Relaxed structures from a DFT study of Cu on Ru's site at the coherent twin boundary on (10-12) in Ru (P63/mmc)

They can include metastable forms and reference structures, such as a clean host or a free molecule. Learned potentials proposed many of the starting structures, and made any amorphous part.

A guest at one site (CuRu263), relaxed in r2SCAN:
264
Lattice="8.1128 -6.3332 0 8.1128 6.3332 0 0 0 34.8499" pbc="T T T"
Ru 2.705 -0.399 0.465
Ru 5.409 -0.398 0.468
Ru 8.113 -0.398 0.47
Ru 10.817 -0.398 0.47
Ru 13.521 -0.398 0.468
Ru 8.112 5.934 0.465
Ru 8.114 -4.15 0.985
Ru 10.816 -4.15 0.985
Ru 5.408 -4.145 0.988
Ru 5.409 2.188 0.988
Ru 8.113 2.184 0.986
Ru 10.817 2.184 0.986
Ru 4.055 -2.139 2.025
Ru 6.763 -2.139 2.027
Ru 9.465 -2.132 2.036
Ru 12.167 -2.139 2.027
Ru 6.762 4.194 2.025
Ru 9.465 4.191 2.023
Ru 1.352 0.46 2.571
Ru 4.055 0.453 2.562
Ru 6.762 0.454 2.57
Ru 9.465 0.456 2.573
Ru 12.168 0.454 2.57
Ru 14.875 0.453 2.562
Ru 5.406 -3.861 3.625
Ru 8.116 -3.859 3.626
Ru 10.814 -3.859 3.626
Ru 5.411 2.472 3.625
Ru 8.112 2.472 3.621
Ru 10.818 2.472 3.621
Ru 2.705 -1.272 4.115
Ru 5.408 -1.267 4.115
Ru 8.11 -1.275 4.131
Ru 10.82 -1.275 4.131
Ru 13.522 -1.267 4.115
Ru 8.112 5.061 4.115
Ru 1.352 0.719 5.195
Ru 4.055 0.726 5.197
Ru 6.764 0.717 5.202
Ru 9.465 0.715 5.215
Ru 12.166 0.717 5.202
Ru 14.875 0.726 5.197
Ru 4.047 -3.043 5.741
Ru 6.766 -3.029 5.725
Ru 12.164 -3.029 5.725
Ru 6.77 3.29 5.741
Ru 9.465 3.299 5.727
Ru 9.465 -3.025 5.75
Ru 2.706 -1.037 6.697
Ru 5.401 -1.043 6.682
Ru 8.132 -1.034 6.714
Ru 10.798 -1.034 6.714
Ru 13.529 -1.043 6.682
Ru 8.111 5.296 6.697
Ru 8.11 -4.654 7.33
Ru 2.707 1.679 7.33
Ru 5.402 1.701 7.335
Ru 8.112 1.686 7.322
Ru 10.818 1.686 7.322
Ru 13.528 1.701 7.335
Ru 4.059 -2.754 8.64
Ru 6.778 -2.742 8.64
Ru 9.465 -2.74 8.64
Ru 12.152 -2.742 8.64
Ru 1.352 -0.163 8.64
Ru 4.084 -0.163 8.64
Ru 6.723 -0.158 8.64
Ru 12.207 -0.158 8.64
Ru 14.846 -0.163 8.64
Cu 9.465 -0.095 8.64
Ru 6.759 3.579 8.64
Ru 9.465 3.587 8.64
Ru 8.11 -4.654 9.949
Ru 2.707 1.679 9.949
Ru 5.402 1.701 9.944
Ru 13.528 1.701 9.944
Ru 8.112 1.686 9.958
Ru 10.818 1.686 9.958
Ru 2.706 -1.037 10.583
Ru 5.401 -1.043 10.597
Ru 8.132 -1.034 10.565
Ru 10.798 -1.034 10.565
Ru 13.529 -1.043 10.597
Ru 8.111 5.296 10.583
Ru 4.047 -3.043 11.539
Ru 9.465 -3.025 11.529
Ru 6.77 3.29 11.539
Ru 6.766 -3.029 11.555
Ru 12.164 -3.029 11.555
Ru 9.465 3.299 11.552
Ru 1.352 0.719 12.084
Ru 4.055 0.726 12.082
Ru 6.764 0.717 12.078
Ru 9.465 0.715 12.064
Ru 12.166 0.717 12.078
Ru 14.875 0.726 12.082
Ru 8.11 -1.275 13.148
Ru 10.82 -1.275 13.148
Ru 2.705 -1.272 13.164
Ru 5.408 -1.267 13.164
Ru 13.522 -1.267 13.164
Ru 8.112 5.061 13.164
Ru 5.406 -3.861 13.654
Ru 8.116 -3.859 13.653
Ru 10.814 -3.859 13.653
Ru 5.411 2.472 13.654
Ru 8.112 2.472 13.659
Ru 10.818 2.472 13.659
Ru 1.352 0.46 14.708
Ru 4.055 0.453 14.717
Ru 6.762 0.454 14.709
Ru 9.465 0.456 14.706
Ru 12.168 0.454 14.709
Ru 14.875 0.453 14.717
Ru 9.465 -2.132 15.243
Ru 4.055 -2.139 15.254
Ru 6.763 -2.139 15.252
Ru 12.167 -2.139 15.252
Ru 6.762 4.194 15.254
Ru 9.465 4.191 15.256
Ru 8.114 -4.15 16.294
Ru 10.816 -4.15 16.294
Ru 5.408 -4.145 16.291
Ru 5.409 2.188 16.291
Ru 8.113 2.184 16.293
Ru 10.817 2.184 16.293
Ru 2.705 -0.399 16.815
Ru 5.409 -0.398 16.811
Ru 8.113 -0.398 16.81
Ru 10.817 -0.398 16.81
Ru 13.521 -0.398 16.811
Ru 8.112 5.934 16.815
Ru 4.057 -2.418 17.88
Ru 6.761 -2.417 17.877
Ru 9.465 -2.418 17.875
Ru 12.169 -2.417 17.877
Ru 6.76 3.915 17.88
Ru 9.465 3.92 17.876
Ru 6.761 -5.002 18.398
Ru 9.465 -5.001 18.398
Ru 4.056 1.332 18.398
Ru 6.761 1.333 18.397
Ru 9.465 1.332 18.398
Ru 12.169 1.333 18.397
Ru 2.704 -0.677 19.438
Ru 5.409 -0.677 19.436
Ru 8.113 -0.677 19.436
Ru 10.817 -0.677 19.436
Ru 13.521 -0.677 19.436
Ru 8.113 5.656 19.438
Ru 5.408 -3.27 19.978
Ru 8.113 -3.27 19.977
Ru 10.817 -3.27 19.977
Ru 5.409 3.063 19.978
Ru 8.113 3.063 19.978
Ru 10.817 3.063 19.978
Ru 1.352 1.044 21.036
Ru 4.057 1.046 21.036
Ru 6.761 1.044 21.036
Ru 9.465 1.045 21.036
Ru 12.169 1.044 21.036
Ru 14.873 1.046 21.036
Ru 4.056 -1.544 21.531
Ru 6.761 -1.544 21.53
Ru 9.465 -1.544 21.53
Ru 12.169 -1.544 21.53
Ru 6.761 4.789 21.531
Ru 9.465 4.79 21.53
Ru 5.409 -3.533 22.611
Ru 8.113 -3.534 22.61
Ru 10.817 -3.534 22.61
Ru 5.408 2.8 22.611
Ru 8.113 2.799 22.611
Ru 10.817 2.799 22.611
Ru 8.113 -6.115 23.142
Ru 2.704 0.218 23.142
Ru 5.409 0.218 23.142
Ru 8.112 0.218 23.142
Ru 10.818 0.218 23.142
Ru 13.521 0.218 23.142
Ru 4.057 -1.779 24.111
Ru 6.761 -1.78 24.112
Ru 9.465 -1.779 24.111
Ru 12.169 -1.78 24.112
Ru 6.76 4.554 24.111
Ru 9.465 4.553 24.112
Ru 6.761 -4.508 24.754
Ru 9.465 -4.509 24.755
Ru 4.056 1.825 24.754
Ru 6.761 1.824 24.755
Ru 9.465 1.826 24.753
Ru 12.169 1.824 24.755
Ru 5.408 -2.655 26.065
Ru 8.114 -2.655 26.065
Ru 10.816 -2.655 26.065
Ru 2.704 -0.066 26.065
Ru 5.408 -0.066 26.065
Ru 8.113 -0.066 26.065
Ru 10.817 -0.066 26.065
Ru 13.522 -0.066 26.065
Ru 5.409 3.678 26.065
Ru 8.112 3.678 26.065
Ru 10.818 3.678 26.065
Ru 8.113 6.267 26.065
Ru 6.761 -4.508 27.375
Ru 9.465 -4.509 27.375
Ru 4.056 1.825 27.375
Ru 6.761 1.824 27.374
Ru 9.465 1.826 27.376
Ru 12.169 1.824 27.374
Ru 4.057 -1.779 28.018
Ru 6.761 -1.78 28.017
Ru 9.465 -1.779 28.019
Ru 12.169 -1.78 28.017
Ru 6.76 4.554 28.018
Ru 9.465 4.553 28.017
Ru 8.113 -6.115 28.987
Ru 2.704 0.218 28.987
Ru 5.409 0.218 28.987
Ru 8.112 0.218 28.987
Ru 10.818 0.218 28.987
Ru 13.521 0.218 28.987
Ru 5.409 -3.533 29.519
Ru 8.113 -3.534 29.519
Ru 10.817 -3.534 29.519
Ru 5.408 2.8 29.519
Ru 8.113 2.799 29.518
Ru 10.817 2.799 29.518
Ru 4.056 -1.544 30.598
Ru 6.761 -1.544 30.599
Ru 9.465 -1.544 30.6
Ru 12.169 -1.544 30.599
Ru 6.761 4.789 30.598
Ru 9.465 4.79 30.599
Ru 1.352 1.044 31.093
Ru 4.057 1.046 31.094
Ru 6.761 1.044 31.093
Ru 9.465 1.045 31.093
Ru 12.169 1.044 31.093
Ru 14.873 1.046 31.094
Ru 5.408 -3.27 32.151
Ru 8.113 -3.27 32.152
Ru 10.817 -3.27 32.152
Ru 5.409 3.063 32.151
Ru 8.113 3.063 32.151
Ru 10.817 3.063 32.151
Ru 2.704 -0.677 32.691
Ru 5.409 -0.677 32.693
Ru 8.113 -0.677 32.693
Ru 10.817 -0.677 32.693
Ru 13.521 -0.677 32.693
Ru 8.113 5.656 32.691
Ru 6.761 -5.002 33.731
Ru 9.465 -5.001 33.731
Ru 4.056 1.332 33.731
Ru 6.761 1.333 33.732
Ru 9.465 1.332 33.731
Ru 12.169 1.333 33.732
Ru 4.057 -2.418 34.25
Ru 6.76 3.915 34.25
Ru 6.761 -2.417 34.252
Ru 9.465 -2.418 34.254
Ru 12.169 -2.417 34.252
Ru 9.465 3.92 34.253

A guest at one site (CuRu263), relaxed in r2SCAN:
264
Lattice="8.1128 -6.3332 0 8.1128 6.3332 0 0 0 34.8499" pbc="T T T"
Ru 2.704 -0.401 0.456
Ru 5.408 -0.397 0.459
Ru 8.111 -0.397 0.46
Ru 10.819 -0.397 0.46
Ru 13.522 -0.397 0.459
Ru 8.113 5.933 0.456
Ru 5.409 -4.146 0.98
Ru 8.112 -4.148 0.975
Ru 10.817 -4.148 0.975
Ru 5.408 2.187 0.98
Ru 8.112 2.184 0.976
Ru 10.818 2.184 0.976
Ru 4.056 -2.139 2.015
Ru 6.759 -2.138 2.015
Ru 9.465 -2.138 2.014
Ru 12.171 -2.138 2.015
Ru 6.761 4.194 2.015
Ru 9.465 4.197 2.02
Ru 1.352 0.455 2.556
Ru 4.058 0.458 2.563
Ru 6.759 0.455 2.56
Ru 9.465 0.457 2.557
Ru 12.171 0.455 2.56
Ru 14.872 0.458 2.563
Ru 5.409 -3.859 3.617
Ru 8.112 -3.863 3.606
Ru 10.818 -3.863 3.606
Ru 5.408 2.474 3.617
Ru 8.113 2.472 3.613
Ru 10.817 2.472 3.613
Ru 2.706 -1.271 4.108
Ru 5.408 -1.27 4.11
Ru 8.112 -1.271 4.102
Ru 10.818 -1.271 4.102
Ru 13.522 -1.27 4.11
Ru 8.111 5.062 4.108
Ru 1.352 0.725 5.186
Ru 4.056 0.725 5.194
Ru 6.766 0.713 5.197
Ru 9.465 0.724 5.186
Ru 12.164 0.713 5.197
Ru 14.874 0.725 5.194
Ru 4.056 -3.036 5.721
Ru 6.765 -3.032 5.723
Ru 9.465 -3.043 5.692
Ru 12.165 -3.032 5.723
Ru 6.761 3.297 5.721
Ru 9.465 3.31 5.727
Ru 2.703 -1.036 6.688
Ru 5.409 -1.04 6.693
Ru 8.114 -1.032 6.681
Ru 10.816 -1.032 6.681
Ru 13.521 -1.04 6.693
Ru 8.114 5.297 6.688
Ru 8.116 -4.666 7.297
Ru 2.701 1.667 7.297
Ru 5.405 1.694 7.333
Ru 8.112 1.695 7.332
Ru 10.817 1.695 7.332
Ru 13.525 1.694 7.333
Ru 4.077 -2.749 8.64
Ru 6.775 -2.74 8.64
Cu 9.465 -2.733 8.64
Ru 12.155 -2.74 8.64
Ru 1.352 -0.158 8.64
Ru 4.058 -0.16 8.64
Ru 6.766 -0.159 8.64
Ru 9.465 -0.173 8.64
Ru 12.164 -0.159 8.64
Ru 14.872 -0.16 8.64
Ru 6.74 3.584 8.64
Ru 9.465 3.59 8.64
Ru 5.405 1.694 9.947
Ru 8.112 1.695 9.947
Ru 10.817 1.695 9.947
Ru 13.525 1.694 9.947
Ru 8.116 -4.666 9.982
Ru 2.701 1.667 9.982
Ru 2.703 -1.036 10.591
Ru 5.409 -1.04 10.587
Ru 8.114 -1.032 10.598
Ru 10.816 -1.032 10.598
Ru 13.521 -1.04 10.587
Ru 8.114 5.297 10.591
Ru 4.056 -3.036 11.558
Ru 6.765 -3.032 11.557
Ru 9.465 -3.043 11.588
Ru 12.165 -3.032 11.557
Ru 6.761 3.297 11.558
Ru 9.465 3.31 11.553
Ru 1.352 0.725 12.094
Ru 4.056 0.725 12.085
Ru 6.766 0.713 12.083
Ru 9.465 0.724 12.093
Ru 12.164 0.713 12.083
Ru 14.874 0.725 12.085
Ru 2.706 -1.271 13.171
Ru 5.408 -1.27 13.17
Ru 8.112 -1.271 13.177
Ru 10.818 -1.271 13.177
Ru 13.522 -1.27 13.17
Ru 8.111 5.062 13.171
Ru 5.409 -3.859 13.662
Ru 8.112 -3.863 13.673
Ru 10.818 -3.863 13.673
Ru 5.408 2.474 13.662
Ru 8.113 2.472 13.666
Ru 10.817 2.472 13.666
Ru 1.352 0.455 14.723
Ru 4.058 0.458 14.716
Ru 6.759 0.455 14.719
Ru 9.465 0.457 14.722
Ru 12.171 0.455 14.719
Ru 14.872 0.458 14.716
Ru 4.056 -2.139 15.264
Ru 6.759 -2.138 15.264
Ru 9.465 -2.138 15.265
Ru 12.171 -2.138 15.264
Ru 6.761 4.194 15.264
Ru 9.465 4.197 15.259
Ru 5.409 -4.146 16.299
Ru 8.112 -4.148 16.304
Ru 10.817 -4.148 16.304
Ru 5.408 2.187 16.299
Ru 8.112 2.184 16.303
Ru 10.818 2.184 16.303
Ru 2.704 -0.401 16.823
Ru 5.408 -0.397 16.82
Ru 8.111 -0.397 16.819
Ru 10.819 -0.397 16.819
Ru 13.522 -0.397 16.82
Ru 8.113 5.933 16.823
Ru 4.057 -2.416 17.885
Ru 6.761 -2.417 17.888
Ru 9.465 -2.417 17.887
Ru 12.169 -2.417 17.888
Ru 6.76 3.917 17.885
Ru 9.465 3.917 17.886
Ru 6.76 -5.001 18.406
Ru 9.465 -5.002 18.406
Ru 4.057 1.332 18.406
Ru 6.76 1.332 18.405
Ru 9.465 1.335 18.402
Ru 12.169 1.332 18.405
Ru 2.705 -0.677 19.444
Ru 5.408 -0.677 19.444
Ru 8.113 -0.677 19.444
Ru 10.817 -0.677 19.444
Ru 13.522 -0.677 19.444
Ru 8.112 5.657 19.444
Ru 5.409 -3.27 19.984
Ru 8.113 -3.27 19.984
Ru 10.817 -3.27 19.984
Ru 5.408 3.063 19.984
Ru 8.113 3.063 19.983
Ru 10.817 3.063 19.983
Ru 1.352 1.046 21.041
Ru 4.056 1.045 21.042
Ru 6.761 1.046 21.04
Ru 9.465 1.045 21.041
Ru 12.169 1.046 21.04
Ru 14.873 1.045 21.042
Ru 4.057 -1.543 21.535
Ru 6.761 -1.544 21.535
Ru 9.465 -1.543 21.536
Ru 12.169 -1.544 21.535
Ru 6.761 4.79 21.535
Ru 9.465 4.789 21.535
Ru 5.409 -3.534 22.615
Ru 8.113 -3.534 22.614
Ru 10.817 -3.534 22.614
Ru 5.409 2.8 22.615
Ru 8.113 2.799 22.614
Ru 10.817 2.799 22.614
Ru 8.113 -6.115 23.146
Ru 2.704 0.218 23.146
Ru 5.409 0.218 23.146
Ru 8.113 0.218 23.146
Ru 10.817 0.218 23.146
Ru 13.521 0.218 23.146
Ru 4.056 -1.78 24.114
Ru 6.761 -1.778 24.114
Ru 9.465 -1.779 24.115
Ru 12.169 -1.778 24.114
Ru 6.761 4.554 24.114
Ru 9.465 4.554 24.114
Ru 6.761 -4.509 24.756
Ru 9.465 -4.508 24.755
Ru 4.056 1.824 24.756
Ru 6.761 1.825 24.755
Ru 9.465 1.824 24.755
Ru 12.169 1.825 24.755
Ru 5.409 -2.656 26.065
Ru 8.113 -2.656 26.065
Ru 10.817 -2.656 26.065
Ru 2.704 -0.067 26.065
Ru 5.409 -0.067 26.065
Ru 8.113 -0.067 26.065
Ru 10.817 -0.067 26.065
Ru 13.521 -0.067 26.065
Ru 5.408 3.677 26.065
Ru 8.113 3.677 26.065
Ru 10.817 3.677 26.065
Ru 8.113 6.266 26.065
Ru 6.761 -4.509 27.374
Ru 9.465 -4.508 27.374
Ru 4.056 1.824 27.374
Ru 6.761 1.825 27.375
Ru 9.465 1.824 27.374
Ru 12.169 1.825 27.375
Ru 4.056 -1.78 28.015
Ru 6.761 -1.778 28.015
Ru 9.465 -1.779 28.014
Ru 12.169 -1.778 28.015
Ru 6.761 4.554 28.015
Ru 9.465 4.554 28.015
Ru 8.113 -6.115 28.983
Ru 2.704 0.218 28.983
Ru 5.409 0.218 28.983
Ru 8.113 0.218 28.983
Ru 10.817 0.218 28.983
Ru 13.521 0.218 28.983
Ru 5.409 -3.534 29.514
Ru 8.113 -3.534 29.515
Ru 10.817 -3.534 29.515
Ru 5.409 2.8 29.514
Ru 8.113 2.799 29.515
Ru 10.817 2.799 29.515
Ru 4.057 -1.543 30.594
Ru 6.761 -1.544 30.594
Ru 9.465 -1.543 30.594
Ru 12.169 -1.544 30.594
Ru 6.761 4.79 30.594
Ru 9.465 4.789 30.594
Ru 1.352 1.046 31.088
Ru 4.056 1.045 31.087
Ru 6.761 1.046 31.089
Ru 9.465 1.045 31.088
Ru 12.169 1.046 31.089
Ru 14.873 1.045 31.087
Ru 5.409 -3.27 32.145
Ru 8.113 -3.27 32.145
Ru 10.817 -3.27 32.145
Ru 5.408 3.063 32.145
Ru 8.113 3.063 32.146
Ru 10.817 3.063 32.146
Ru 2.705 -0.677 32.685
Ru 5.408 -0.677 32.685
Ru 8.113 -0.677 32.685
Ru 10.817 -0.677 32.685
Ru 13.522 -0.677 32.685
Ru 8.112 5.657 32.685
Ru 6.76 -5.001 33.724
Ru 9.465 -5.002 33.723
Ru 4.057 1.332 33.724
Ru 6.76 1.332 33.724
Ru 9.465 1.335 33.727
Ru 12.169 1.332 33.724
Ru 4.057 -2.416 34.244
Ru 6.761 -2.417 34.242
Ru 9.465 -2.417 34.243
Ru 12.169 -2.417 34.242
Ru 6.76 3.917 34.244
Ru 9.465 3.917 34.243

A guest at one site (CuRu263), relaxed in r2SCAN:
264
Lattice="8.1128 -6.3332 0 8.1128 6.3332 0 0 0 34.8499" pbc="T T T"
Ru 2.704 -0.41 0.464
Ru 5.408 -0.408 0.466
Ru 8.113 -0.409 0.463
Ru 10.818 -0.408 0.466
Ru 13.522 -0.41 0.464
Ru 8.113 5.928 0.469
Ru 5.409 -4.159 0.984
Ru 8.113 -4.158 0.982
Ru 10.817 -4.159 0.984
Ru 5.41 2.174 0.98
Ru 8.113 2.178 0.986
Ru 10.816 2.174 0.98
Ru 4.06 -2.15 2.02
Ru 6.763 -2.152 2.021
Ru 9.463 -2.152 2.021
Ru 12.165 -2.15 2.02
Ru 6.761 4.185 2.019
Ru 9.465 4.185 2.019
Ru 1.353 0.445 2.566
Ru 4.058 0.447 2.563
Ru 6.759 0.44 2.561
Ru 9.467 0.44 2.561
Ru 12.168 0.447 2.563
Ru 14.873 0.445 2.566
Ru 5.406 -3.874 3.618
Ru 8.113 -3.871 3.618
Ru 10.819 -3.874 3.618
Ru 5.411 2.465 3.621
Ru 8.113 2.457 3.62
Ru 10.814 2.465 3.621
Ru 2.706 -1.281 4.111
Ru 5.418 -1.293 4.129
Ru 8.113 -1.279 4.116
Ru 10.808 -1.293 4.129
Ru 13.52 -1.281 4.111
Ru 8.113 5.044 4.118
Ru 1.341 0.686 5.196
Ru 4.058 0.709 5.19
Ru 6.759 0.707 5.198
Ru 9.466 0.707 5.198
Ru 12.167 0.709 5.19
Ru 14.884 0.686 5.196
Ru 4.054 -3.04 5.716
Ru 6.763 -3.047 5.714
Ru 9.463 -3.047 5.714
Ru 12.172 -3.04 5.716
Ru 6.759 3.286 5.715
Ru 9.467 3.286 5.715
Ru 5.415 -1.056 6.702
Ru 8.113 -1.062 6.695
Ru 10.81 -1.056 6.702
Ru 2.703 -1.039 6.687
Ru 13.523 -1.039 6.687
Ru 8.113 5.268 6.681
Cu 8.113 -4.609 7.311
Ru 2.722 1.707 7.331
Ru 5.387 1.7 7.336
Ru 8.113 1.703 7.342
Ru 10.839 1.7 7.336
Ru 13.504 1.707 7.331
Ru 4.056 -2.744 8.641
Ru 12.17 -2.744 8.641
Ru 4.058 -0.156 8.632
Ru 12.168 -0.156 8.632
Ru 1.343 -0.123 8.615
Ru 6.764 -0.138 8.637
Ru 9.462 -0.138 8.637
Ru 14.883 -0.123 8.615
Ru 6.759 3.597 8.646
Ru 9.467 3.597 8.646
Ru 6.764 -2.702 8.699
Ru 9.461 -2.702 8.699
Ru 2.701 1.705 9.948
Ru 13.525 1.705 9.948
Ru 8.113 -4.675 9.979
Ru 5.407 1.696 9.955
Ru 8.113 1.706 9.952
Ru 10.819 1.696 9.955
Ru 2.692 -1.02 10.571
Ru 5.415 -1.032 10.579
Ru 8.113 -1.024 10.588
Ru 10.81 -1.032 10.579
Ru 13.534 -1.02 10.571
Ru 8.113 5.322 10.57
Ru 4.054 -3.02 11.555
Ru 6.762 -3.021 11.556
Ru 9.463 -3.021 11.556
Ru 12.172 -3.02 11.555
Ru 6.761 3.315 11.551
Ru 9.465 3.315 11.551
Ru 1.351 0.728 12.094
Ru 4.052 0.733 12.084
Ru 6.759 0.733 12.092
Ru 9.467 0.733 12.092
Ru 12.173 0.733 12.084
Ru 14.874 0.728 12.094
Ru 2.704 -1.258 13.157
Ru 5.408 -1.261 13.159
Ru 8.113 -1.259 13.166
Ru 10.818 -1.261 13.159
Ru 13.521 -1.258 13.157
Ru 8.113 5.068 13.162
Ru 5.408 -3.85 13.661
Ru 10.818 -3.85 13.661
Ru 8.113 -3.848 13.662
Ru 5.41 2.48 13.659
Ru 8.113 2.486 13.655
Ru 10.816 2.48 13.659
Ru 1.353 0.463 14.718
Ru 4.056 0.462 14.717
Ru 6.76 0.462 14.719
Ru 9.465 0.462 14.719
Ru 12.169 0.462 14.717
Ru 14.873 0.463 14.718
Ru 4.056 -2.129 15.257
Ru 6.759 -2.131 15.259
Ru 9.467 -2.131 15.259
Ru 12.17 -2.129 15.257
Ru 6.762 4.202 15.258
Ru 9.464 4.202 15.258
Ru 5.409 -4.139 16.296
Ru 8.113 -4.139 16.296
Ru 10.817 -4.139 16.296
Ru 5.408 2.195 16.294
Ru 8.113 2.192 16.299
Ru 10.817 2.195 16.294
Ru 2.704 -0.39 16.814
Ru 5.408 -0.391 16.815
Ru 8.113 -0.387 16.814
Ru 10.818 -0.391 16.815
Ru 13.521 -0.39 16.814
Ru 8.113 5.942 16.815
Ru 4.056 -2.412 17.883
Ru 6.761 -2.411 17.882
Ru 9.465 -2.411 17.882
Ru 12.17 -2.412 17.883
Ru 6.76 3.922 17.881
Ru 9.465 3.922 17.881
Ru 6.761 -4.996 18.402
Ru 9.465 -4.996 18.402
Ru 4.057 1.338 18.401
Ru 6.761 1.337 18.401
Ru 9.465 1.337 18.401
Ru 12.169 1.338 18.401
Ru 2.704 -0.672 19.44
Ru 5.409 -0.671 19.439
Ru 8.113 -0.671 19.441
Ru 10.817 -0.671 19.439
Ru 13.521 -0.672 19.44
Ru 8.113 5.662 19.439
Ru 5.409 -3.265 19.98
Ru 8.113 -3.264 19.98
Ru 10.817 -3.265 19.98
Ru 5.408 3.069 19.98
Ru 8.113 3.068 19.98
Ru 10.817 3.069 19.98
Ru 1.352 1.049 21.038
Ru 4.056 1.049 21.038
Ru 6.761 1.049 21.038
Ru 9.465 1.049 21.038
Ru 12.169 1.049 21.038
Ru 14.874 1.049 21.038
Ru 4.057 -1.54 21.533
Ru 6.76 -1.541 21.533
Ru 9.465 -1.541 21.533
Ru 12.169 -1.54 21.533
Ru 6.761 4.793 21.533
Ru 9.465 4.793 21.533
Ru 5.408 -3.53 22.611
Ru 8.113 -3.53 22.613
Ru 10.817 -3.53 22.611
Ru 5.408 2.803 22.612
Ru 8.113 2.803 22.611
Ru 10.817 2.803 22.612
Ru 8.113 -6.112 23.142
Ru 2.704 0.221 23.143
Ru 5.409 0.221 23.142
Ru 8.113 0.22 23.143
Ru 10.817 0.221 23.142
Ru 13.522 0.221 23.143
Ru 4.056 -1.777 24.113
Ru 6.76 -1.778 24.113
Ru 9.465 -1.778 24.113
Ru 12.169 -1.777 24.113
Ru 6.761 4.556 24.113
Ru 9.465 4.556 24.113
Ru 6.761 -4.509 24.755
Ru 9.465 -4.509 24.755
Ru 4.056 1.824 24.755
Ru 6.761 1.824 24.755
Ru 9.465 1.824 24.755
Ru 12.169 1.824 24.755
Ru 5.408 -2.657 26.063
Ru 8.113 -2.657 26.063
Ru 10.817 -2.657 26.063
Ru 2.704 -0.068 26.063
Ru 5.409 -0.067 26.067
Ru 8.113 -0.067 26.063
Ru 10.817 -0.067 26.067
Ru 13.521 -0.068 26.063
Ru 5.409 3.676 26.063
Ru 8.113 3.676 26.064
Ru 10.817 3.676 26.063
Ru 8.113 6.265 26.067
Ru 6.76 -4.51 27.375
Ru 9.465 -4.51 27.375
Ru 4.056 1.822 27.375
Ru 6.761 1.823 27.375
Ru 9.465 1.823 27.375
Ru 12.17 1.822 27.375
Ru 4.056 -1.785 28.016
Ru 6.761 -1.786 28.016
Ru 9.465 -1.786 28.016
Ru 12.169 -1.785 28.016
Ru 6.761 4.549 28.017
Ru 9.465 4.549 28.017
Ru 8.113 -6.12 28.985
Ru 2.704 0.213 28.986
Ru 5.409 0.213 28.983
Ru 8.113 0.213 28.985
Ru 10.817 0.213 28.983
Ru 13.521 0.213 28.986
Ru 5.409 -3.54 29.517
Ru 8.113 -3.539 29.516
Ru 10.817 -3.54 29.517
Ru 5.408 2.794 29.517
Ru 8.113 2.793 29.516
Ru 10.817 2.794 29.517
Ru 4.056 -1.551 30.596
Ru 6.761 -1.551 30.596
Ru 9.465 -1.551 30.596
Ru 12.169 -1.551 30.596
Ru 6.761 4.782 30.596
Ru 9.465 4.782 30.596
Ru 1.352 1.037 31.091
Ru 4.056 1.038 31.091
Ru 6.761 1.037 31.09
Ru 9.465 1.037 31.09
Ru 12.17 1.038 31.091
Ru 14.873 1.037 31.091
Ru 5.409 -3.276 32.15
Ru 8.113 -3.277 32.148
Ru 10.817 -3.276 32.15
Ru 5.408 3.056 32.148
Ru 8.113 3.056 32.149
Ru 10.817 3.056 32.148
Ru 2.704 -0.684 32.69
Ru 5.409 -0.685 32.69
Ru 8.113 -0.681 32.692
Ru 10.817 -0.685 32.69
Ru 13.522 -0.684 32.69
Ru 8.113 5.648 32.691
Ru 6.761 -5.01 33.727
Ru 9.465 -5.01 33.727
Ru 4.057 1.323 33.727
Ru 6.761 1.322 33.725
Ru 9.465 1.322 33.725
Ru 12.169 1.323 33.727
Ru 4.057 -2.426 34.246
Ru 6.76 -2.427 34.247
Ru 9.466 -2.427 34.247
Ru 12.169 -2.426 34.246
Ru 6.761 3.905 34.246
Ru 9.464 3.905 34.246
